Relaxed structures from a DFT study of the aqueous equilibrium [Ni(H2O)6]²⁺ + C4H4O4²⁻ ⇌ [Ni(C4H4O4)(H2O)5] + H2O; ligand, in any protonation state: succinate

They can include metastable forms and fragments. Learned potentials proposed many of the starting structures.

A dissolved species (4 C, 14 H, 1 Ni and 9 O atoms, triplet), relaxed in B3LYP-D4 in a continuum of water:
28
pbc="F F F"
Ni 0.612 0.345 -1.187
O 0.636 0.208 0.849
C -0.024 0.959 1.639
O -0.195 2.193 1.452
C -0.65 0.3 2.861
C -0.719 -1.226 2.763
C -1.272 -1.704 1.421
O -0.722 -2.694 0.856
O -2.252 -1.07 0.923
H -1.648 0.743 2.994
H -0.062 0.599 3.746
H -1.379 -1.61 3.559
H 0.27 -1.679 2.916
O 0.674 -1.746 -1.252
O 0.571 0.465 -3.291
O 0.628 2.428 -1.033
O 2.72 0.371 -1.255
O -1.48 0.285 -1.241
H 0.138 -2.154 -0.517
H 0.304 -2.103 -2.074
H 1.317 0.025 -3.73
H -0.225 0.065 -3.676
H -0.03 2.864 -1.597
H 0.304 2.533 -0.086
H 3.103 -0.435 -1.638
H 3.084 1.102 -1.78
H -1.866 1.17 -1.155
H -1.836 -0.236 -0.466

A dissolved species (4 C, 12 H, 1 Ni and 8 O atoms, triplet), relaxed in B3LYP-D4 in a continuum of water:
25
pbc="F F F"
Ni -0.835 0.724 -0.42
O 1.218 0.852 -0.092
C 1.66 0.326 0.991
O 1.383 0.764 2.135
C 2.455 -0.962 0.844
C 1.483 -2.177 0.783
C 0.37 -1.894 -0.215
O -0.645 -1.246 0.229
O 0.518 -2.202 -1.422
H 3.136 -1.095 1.696
H 3.042 -0.919 -0.084
H 1.043 -2.342 1.777
H 2.049 -3.07 0.485
O -2.896 0.474 -0.717
O -1.017 2.694 -1.108
O -0.465 0.101 -2.388
O -1.141 1.436 1.526
H -0.248 1.31 1.948
H -3.439 1.2 -0.369
H -3.233 -0.327 -0.283
H -0.359 2.919 -1.786
H -0.886 3.347 -0.401
H -1.286 0.039 -2.902
H -0.154 -0.835 -2.263
H -1.753 0.885 2.038

A dissolved species (4 C, 14 H, 1 Ni and 9 O atoms, triplet), relaxed in B3LYP-D4 in a continuum of water:
28
pbc="F F F"
Ni 0.202 1.209 0.56
O -2.326 -1.742 0.389
C -1.263 -2.252 -0.071
O -0.278 -2.591 0.654
C -1.14 -2.454 -1.58
C 0.249 -2.087 -2.112
C 0.76 -0.75 -1.595
O -0.1 0.031 -1.07
O 1.986 -0.48 -1.685
H -1.343 -3.517 -1.799
H -1.923 -1.867 -2.078
H 0.998 -2.848 -1.847
H 0.235 -2.042 -3.214
O 0.428 2.378 2.298
O 2.137 1.632 -0.114
O -0.484 2.909 -0.487
O -1.784 0.818 1.102
O 0.895 -0.431 1.666
H 1.283 2.256 2.743
H 0.37 3.331 2.12
H 2.263 0.871 -0.758
H 2.81 1.516 0.575
H 0.154 3.641 -0.508
H -1.298 3.288 -0.117
H -2.029 -0.126 0.902
H -1.933 0.931 2.054
H 0.678 -0.349 2.608
H 0.451 -1.275 1.364

A dissolved species (4 C, 14 H, 1 Ni and 9 O atoms, triplet), relaxed in B3LYP-D4 in a continuum of water:
28
pbc="F F F"
Ni 0.375 -0.533 -1.273
O -0.707 0.767 -0.12
C -1.575 0.377 0.731
O -2.33 -0.616 0.557
C -1.612 1.136 2.045
C -0.369 0.798 2.899
C 0.939 1.278 2.267
O 1.742 0.394 1.802
O 1.169 2.508 2.223
H -1.633 2.217 1.837
H -2.52 0.869 2.602
H -0.478 1.299 3.873
H -0.323 -0.287 3.076
O 0.006 0.665 -2.96
O -1.297 -1.749 -1.57
O 0.854 -1.667 0.43
O 2.115 0.57 -0.851
O 1.53 -1.822 -2.474
H -0.118 0.167 -3.784
H -0.799 1.199 -2.859
H -1.778 -1.53 -2.383
H -1.863 -1.405 -0.812
H 0.08 -2.117 0.803
H 1.139 -0.993 1.116
H 2.067 1.474 -1.199
H 2.141 0.664 0.139
H 1.011 -2.294 -3.146
H 2.234 -1.369 -2.968

A dissolved species with 12 outer waters (4 C, 38 H, 1 Ni and 21 O atoms, triplet), relaxed in B3LYP-D4 in a continuum of water:
64
pbc="F F F"
Ni 0.174 1.042 -0.216
O 0.293 0.927 1.849
C -0.526 1.476 2.659
O -0.99 2.635 2.493
C -0.971 0.663 3.86
C -0.526 -0.801 3.826
C -0.838 -1.512 2.517
O 0.034 -2.267 2.003
O -1.978 -1.328 1.977
H -2.065 0.755 3.923
H -0.578 1.155 4.765
H -1.045 -1.351 4.629
H 0.551 -0.889 4.017
O 0.493 -1.006 -0.384
O 0.16 1.136 -2.316
O -0.256 3.092 -0.037
O 2.213 1.502 -0.273
O -1.903 0.584 -0.087
H 0.325 -1.511 0.444
H -0.089 -1.431 -1.062
H 0.836 0.479 -2.633
H -0.708 0.843 -2.674
H -1.009 3.368 -0.582
H -0.574 3.125 0.908
H 2.758 0.686 -0.389
H 2.389 2.063 -1.068
H -2.477 1.283 0.331
H -1.971 -0.179 0.531
O 3.698 1.303 -4.239
H 3.482 1.391 -5.179
H 3.159 0.537 -3.919
O -3.506 2.28 1.283
H -2.757 2.591 1.83
H -3.88 1.525 1.801
O -1.205 -2.285 -2.124
H -1.762 -2.661 -1.396
H -1.716 -1.524 -2.478
O -2.622 -3.145 0.041
H -2.388 -2.485 0.746
H -3.584 -3.081 -0.056
O 2.835 0.678 2.924
H 1.942 0.808 2.531
H 3.42 1.235 2.389
O 0.962 -2.973 -3.631
H 0.689 -3.104 -4.551
H 0.125 -2.823 -3.129
O -4.245 0 2.667
H -4.948 -0.515 2.243
H -3.411 -0.504 2.485
O 2.307 3.03 -2.567
H 2.846 2.508 -3.209
H 1.404 2.683 -2.695
O 2.158 -0.587 -3.015
H 2.621 -0.777 -2.169
H 1.781 -1.452 -3.31
O 3.536 -0.885 -0.57
H 4.505 -0.892 -0.571
H 3.261 -1.338 0.27
O -2.37 0.137 -2.716
H -3.186 0.456 -3.13
H -2.442 0.326 -1.749
O 2.803 -1.897 1.878
H 1.84 -2.073 1.979
H 2.924 -1.026 2.323
